Relaxed structures: Im-3m W(110) on Pca21 HfO2(110)

11 cells of W(110) on 2 of HfO2(110), with [1-13] along [001]; the film is strained by −2.3% and −3.8% in the plane and +2.5% along its normal. The learned potential PET-MAD placed the film on the substrate, for up to three pairs of terminations. DFT then relaxed up to 6 Å on each side of the interface, with the rest of the substrate held and the rest of the film rigid, and the same atoms of each slab alone.

The interface (Hf40O80W66), relaxed in r2SCAN+rVV10:
186
Lattice="5.0371 0 0 0 14.4806 0 0 0 43.2" pbc="T T F"
O 3.401 0.472 6.542
O 1.214 3.314 6.51
O 3.401 7.713 6.542
O 1.214 10.554 6.51
O 3.82 3.242 6.686
O 3.82 10.482 6.686
Hf 4.978 1.577 6.987
Hf 0.032 4.904 6.954
O 0.848 6.813 7.033
Hf 4.978 8.818 6.987
Hf 0.032 12.144 6.954
O 0.848 14.053 7.033
O 3.265 5.319 7.845
O 3.265 12.559 7.845
Hf 2.527 3.36 8.263
Hf 2.541 7.155 8.286
Hf 2.527 10.6 8.263
Hf 2.541 14.396 8.286
O 1.272 1.675 8.612
O 1.272 8.915 8.612
O 3.815 1.631 8.721
O 0.751 4.509 8.713
O 3.815 8.872 8.721
O 0.751 11.749 8.713
O 3.223 3.944 10.134
O 1.259 6.786 10.087
O 3.223 11.184 10.134
O 1.259 14.026 10.087
O 3.778 6.698 10.228
O 3.778 13.939 10.228
Hf 0.021 1.244 10.4
Hf 0.021 8.484 10.4
Hf 5.015 5.037 10.547
Hf 5.015 12.277 10.547
O 0.703 3.073 10.996
O 0.703 10.313 10.996
O 3.213 1.577 11.44
O 3.213 8.817 11.44
Hf 2.522 6.875 11.946
Hf 2.522 14.115 11.946
Hf 2.522 3.377 12.074
Hf 2.522 10.617 12.074
O 1.261 5.201 12.219
O 1.261 12.441 12.219
O 0.694 0.687 12.294
O 3.779 5.086 12.33
O 0.694 7.927 12.294
O 3.779 12.326 12.33
O 1.261 3.036 13.735
O 1.261 10.276 13.735
O 3.213 0.195 13.77
O 3.779 2.921 13.845
O 3.213 7.435 13.77
O 3.779 10.162 13.845
Hf 0.003 4.745 13.991
Hf 0.003 11.985 13.991
Hf 0.003 1.247 14.119
Hf 0.003 8.488 14.119
O 0.694 6.545 14.625
O 0.694 13.785 14.625
O 3.213 5.05 15.057
O 3.213 12.291 15.057
Hf 2.522 3.107 15.563
Hf 2.522 10.348 15.563
Hf 2.522 6.85 15.691
Hf 2.522 14.091 15.691
O 1.261 1.434 15.837
O 1.261 8.674 15.837
O 3.779 1.319 15.947
O 0.694 4.16 15.912
O 3.779 8.559 15.947
O 0.694 11.401 15.912
O 3.213 3.668 17.387
O 1.261 6.509 17.352
O 3.213 10.908 17.387
O 1.261 13.749 17.352
O 3.779 6.394 17.462
O 3.779 13.635 17.462
Hf 0.003 0.978 17.608
Hf 0.003 8.218 17.608
Hf 0.003 4.721 17.736
Hf 0.003 11.961 17.736
O 0.701 2.757 18.237
O 0.669 10.028 18.247
O 3.181 8.522 18.603
O 3.214 1.27 18.697
Hf 2.528 6.594 19.182
Hf 2.519 13.806 19.187
Hf 2.521 3.093 19.305
Hf 2.493 10.306 19.293
O 1.27 4.91 19.435
O 0.75 7.682 19.543
O 1.239 12.163 19.461
O 0.669 0.358 19.573
O 3.793 4.753 19.582
O 3.77 12.058 19.56
O 1.246 2.757 20.942
O 3.346 7.096 20.949
O 3.804 9.785 20.887
O 1.282 10.05 21.035
O 3.782 2.594 21.102
O 3.103 14.463 21.081
Hf 4.941 11.614 21.22
Hf 4.957 0.929 21.32
Hf 0.005 4.466 21.267
Hf 0.107 8.223 21.42
O 0.781 6.244 21.845
O 2.869 11.985 22.044
O 0.401 13.4 22.018
O 3.296 4.726 22.385
Hf 2.449 2.814 22.746
Hf 2.568 6.594 22.838
Hf 2.746 10.045 22.751
Hf 2.246 13.709 22.861
O 1.126 1.13 22.988
O 1.513 8.446 22.974
O 4.763 10.611 23.132
O 0.733 3.842 23.163
O 3.975 8.075 23.182
O 3.59 1.162 23.672
W 0.532 1.121 25.104
W 4.65 10.438 25.141
W 0.912 3.81 25.178
W 4.127 7.73 25.253
W 3.616 5.105 25.391
W 1.797 9.01 25.375
W 2.385 11.691 25.411
W 0.13 12.99 25.414
W 2.921 14.331 25.446
W 3.239 2.485 25.462
W 1.319 6.384 25.516
W 4.166 0.493 27.65
W 1.851 1.815 27.591
W 4.628 3.111 27.612
W 2.318 4.428 27.646
W 0.007 5.749 27.639
W 2.77 7.084 27.645
W 0.468 8.411 27.61
W 3.247 9.695 27.594
W 0.964 11.015 27.621
W 3.73 12.322 27.625
W 1.417 13.674 27.623
W 0.495 1.151 29.923
W 3.237 2.465 29.917
W 0.943 3.781 29.916
W 3.688 5.095 29.922
W 1.403 6.422 29.918
W 4.155 7.733 29.916
W 1.864 9.054 29.913
W 4.615 10.365 29.912
W 2.325 11.682 29.906
W 0.036 12.995 29.918
W 2.784 14.315 29.912
W 4.152 0.493 32.202
W 1.863 1.809 32.202
W 4.61 3.126 32.202
W 2.321 4.442 32.202
W 0.031 5.758 32.202
W 2.778 7.075 32.202
W 0.489 8.391 32.202
W 3.236 9.708 32.202
W 0.947 11.024 32.202
W 3.694 12.341 32.202
W 1.405 13.657 32.202
W 0.493 1.152 34.48
W 3.241 2.468 34.48
W 0.951 3.785 34.48
W 3.699 5.101 34.48
W 1.409 6.417 34.48
W 4.157 7.734 34.48
W 1.867 9.05 34.48
W 4.615 10.367 34.48
W 2.325 11.683 34.48
W 0.035 12.999 34.48
W 2.783 14.316 34.48
W 4.161 0.494 36.694
W 1.871 1.81 36.694
W 4.619 3.126 36.694
W 2.329 4.443 36.694
W 0.039 5.759 36.694
W 2.787 7.076 36.694
W 0.497 8.392 36.694
W 3.245 9.709 36.694
W 0.955 11.025 36.694
W 3.703 12.341 36.694
W 1.413 13.658 36.694

The strained slab of Im-3m W(110) alone (W66), relaxed in r2SCAN+rVV10:
66
Lattice="5.0371 0 0 0 14.4806 0 0 0 25.6" pbc="T T F"
W 0.458 1.183 7.131
W 3.206 2.5 7.131
W 0.916 3.816 7.131
W 3.664 5.133 7.131
W 1.374 6.449 7.131
W 4.121 7.765 7.131
W 1.832 9.082 7.131
W 4.579 10.398 7.131
W 2.29 11.715 7.131
W 0 13.031 7.131
W 2.748 14.348 7.131
W 4.119 0.524 9.361
W 1.83 1.841 9.361
W 4.577 3.157 9.361
W 2.287 4.473 9.361
W 5.035 5.79 9.361
W 2.745 7.106 9.361
W 0.456 8.423 9.361
W 3.203 9.739 9.361
W 0.914 11.056 9.361
W 3.661 12.372 9.361
W 1.372 13.688 9.361
W 0.455 1.182 11.665
W 3.202 2.499 11.665
W 0.913 3.815 11.665
W 3.66 5.132 11.665
W 1.371 6.448 11.665
W 4.118 7.765 11.665
W 1.829 9.081 11.665
W 4.576 10.397 11.665
W 2.287 11.714 11.665
W 5.034 13.03 11.665
W 2.744 14.347 11.665
W 4.118 0.524 13.945
W 1.828 1.841 13.945
W 4.575 3.157 13.945
W 2.286 4.474 13.945
W 5.033 5.79 13.945
W 2.744 7.107 13.945
W 0.454 8.423 13.945
W 3.202 9.739 13.945
W 0.912 11.056 13.945
W 3.66 12.372 13.945
W 1.37 13.689 13.945
W 0.459 1.183 16.224
W 3.206 2.5 16.224
W 0.917 3.816 16.224
W 3.664 5.133 16.224
W 1.375 6.449 16.224
W 4.122 7.766 16.224
W 1.833 9.082 16.224
W 4.58 10.398 16.224
W 2.29 11.715 16.224
W 0.001 13.031 16.224
W 2.748 14.348 16.224
W 4.126 0.525 18.438
W 1.837 1.842 18.438
W 4.584 3.158 18.438
W 2.294 4.474 18.438
W 0.005 5.791 18.438
W 2.752 7.107 18.438
W 0.463 8.424 18.438
W 3.21 9.74 18.438
W 0.921 11.057 18.438
W 3.668 12.373 18.438
W 1.379 13.689 18.438

The interface (Hf40O80W66), relaxed in r2SCAN+rVV10:
186
Lattice="5.0371 0 0 0 14.4806 0 0 0 44.8" pbc="T T F"
O 2.795 5.448 6.903
O 2.795 12.689 6.903
Hf 2.341 3.586 7.669
Hf 2.341 10.826 7.669
O 1.345 1.646 7.79
O 3.802 1.599 7.787
Hf 2.594 7.216 7.837
O 3.802 8.839 7.787
O 1.345 8.886 7.79
Hf 2.594 14.456 7.837
O 0.573 4.338 7.949
O 0.573 11.579 7.949
O 1.236 6.777 9.29
O 1.236 14.017 9.29
Hf 0.006 1.331 9.413
O 3.14 4.017 9.375
O 3.785 6.713 9.444
Hf 0.006 8.572 9.413
O 3.14 11.258 9.375
O 3.785 13.953 9.444
Hf 0.004 5.002 9.73
Hf 0.004 12.242 9.73
O 0.665 3.06 10.251
O 0.665 10.3 10.251
O 3.188 1.602 10.606
O 3.188 8.843 10.606
Hf 2.492 6.926 11.189
Hf 2.492 14.167 11.189
Hf 2.506 3.368 11.319
Hf 2.506 10.608 11.319
O 1.266 5.207 11.442
O 1.266 12.447 11.442
O 0.689 0.696 11.496
O 3.778 5.075 11.544
O 0.689 7.936 11.496
O 3.778 12.315 11.544
O 3.213 0.195 12.993
O 1.261 3.036 12.957
O 3.213 7.435 12.993
O 1.261 10.276 12.957
O 3.779 2.921 13.068
O 3.779 10.162 13.068
Hf 0.003 4.745 13.213
Hf 0.003 11.985 13.213
Hf 0.003 1.247 13.341
Hf 0.003 8.488 13.341
O 0.694 6.545 13.847
O 0.694 13.785 13.847
O 3.213 5.05 14.279
O 3.213 12.291 14.279
Hf 2.522 3.107 14.786
Hf 2.522 10.348 14.786
Hf 2.522 6.85 14.913
Hf 2.522 14.091 14.913
O 1.261 1.434 15.059
O 0.694 4.16 15.134
O 1.261 8.674 15.059
O 0.694 11.401 15.134
O 3.779 1.319 15.169
O 3.779 8.559 15.169
O 3.213 3.668 16.61
O 1.261 6.509 16.575
O 3.213 10.908 16.61
O 1.261 13.749 16.575
O 3.779 6.394 16.685
O 3.779 13.635 16.685
Hf 0.003 0.978 16.83
Hf 0.003 8.218 16.83
Hf 0.003 4.721 16.958
Hf 0.003 11.961 16.958
O 0.694 2.778 17.464
O 0.694 10.018 17.464
O 3.213 1.283 17.897
O 3.213 8.523 17.897
Hf 2.522 6.581 18.403
Hf 2.522 13.821 18.403
Hf 2.522 3.083 18.53
Hf 2.522 10.323 18.53
O 1.261 4.907 18.676
O 1.261 12.147 18.676
O 0.694 0.393 18.751
O 3.779 4.792 18.786
O 0.694 7.634 18.751
O 3.779 12.032 18.786
O 1.258 2.746 20.185
O 3.236 7.157 20.249
O 1.272 9.983 20.198
O 3.199 14.295 20.212
O 3.794 2.61 20.285
O 3.759 9.931 20.375
Hf 0.014 11.676 20.42
Hf 5.001 0.914 20.538
Hf 0.024 4.455 20.451
Hf 5.035 8.225 20.581
O 0.73 13.487 20.988
O 0.71 6.259 21.082
O 3.245 4.721 21.484
O 3.424 12.06 21.849
Hf 2.561 2.796 22.005
Hf 2.547 6.565 22.162
Hf 2.494 10.114 22.199
Hf 2.353 13.778 22.242
O 3.674 0.888 22.279
O 1.17 1.214 22.309
O 1.265 8.374 22.294
O 0.747 11.157 22.305
O 0.897 3.95 22.438
O 3.73 8.376 22.497
O 4.039 6.111 23.49
O 0.866 13.507 23.64
O 3.63 2.955 23.712
Hf 4.832 0.738 23.934
Hf 4.702 11.804 23.925
Hf 0.05 7.839 24.005
Hf 4.938 4.452 24.098
O 1.501 6.313 24.09
O 2.89 10.854 24.092
O 3.432 13.688 24.205
O 0.261 9.847 24.434
O 0.658 2.201 25.149
W 1.884 6.068 26.146
W 3.371 13.969 26.347
W 0.167 9.97 26.412
W 2.878 11.268 26.419
W 3.868 2.163 26.539
W 1.534 3.531 26.548
W 0.671 12.681 26.617
W 1.158 0.813 26.675
W 4.616 7.331 26.735
W 2.425 8.673 26.674
W 4.161 4.797 26.803
W 4.734 0.143 28.817
W 2.463 1.452 28.831
W 1.056 8.045 28.848
W 3.796 9.38 28.835
W 1.522 10.678 28.823
W 4.273 11.986 28.757
W 2.008 13.294 28.81
W 0.154 2.774 28.855
W 2.878 4.092 28.912
W 0.625 5.417 28.895
W 3.323 6.72 28.913
W 1.072 0.788 31.131
W 3.822 2.105 31.146
W 2.437 8.71 31.143
W 0.15 10.025 31.122
W 2.901 11.333 31.12
W 0.612 12.645 31.12
W 3.36 13.952 31.12
W 1.532 3.42 31.154
W 4.278 4.743 31.162
W 1.977 6.071 31.161
W 4.724 7.394 31.152
W 4.733 0.14 33.425
W 2.443 1.456 33.425
W 0.154 2.773 33.425
W 2.901 4.089 33.425
W 0.612 5.406 33.425
W 3.359 6.722 33.425
W 1.07 8.039 33.425
W 3.817 9.355 33.425
W 1.528 10.671 33.425
W 4.275 11.988 33.425
W 1.986 13.304 33.425
W 1.074 0.799 35.703
W 3.822 2.115 35.703
W 1.532 3.432 35.703
W 4.28 4.748 35.703
W 1.99 6.065 35.703
W 4.738 7.381 35.703
W 2.448 8.697 35.703
W 0.158 10.014 35.703
W 2.906 11.33 35.703
W 0.616 12.647 35.703
W 3.364 13.963 35.703
W 4.742 0.141 37.918
W 2.452 1.457 37.918
W 0.162 2.774 37.918
W 2.91 4.09 37.918
W 0.62 5.406 37.918
W 3.368 6.723 37.918
W 1.078 8.039 37.918
W 3.826 9.356 37.918
W 1.536 10.672 37.918
W 4.284 11.989 37.918
W 1.994 13.305 37.918
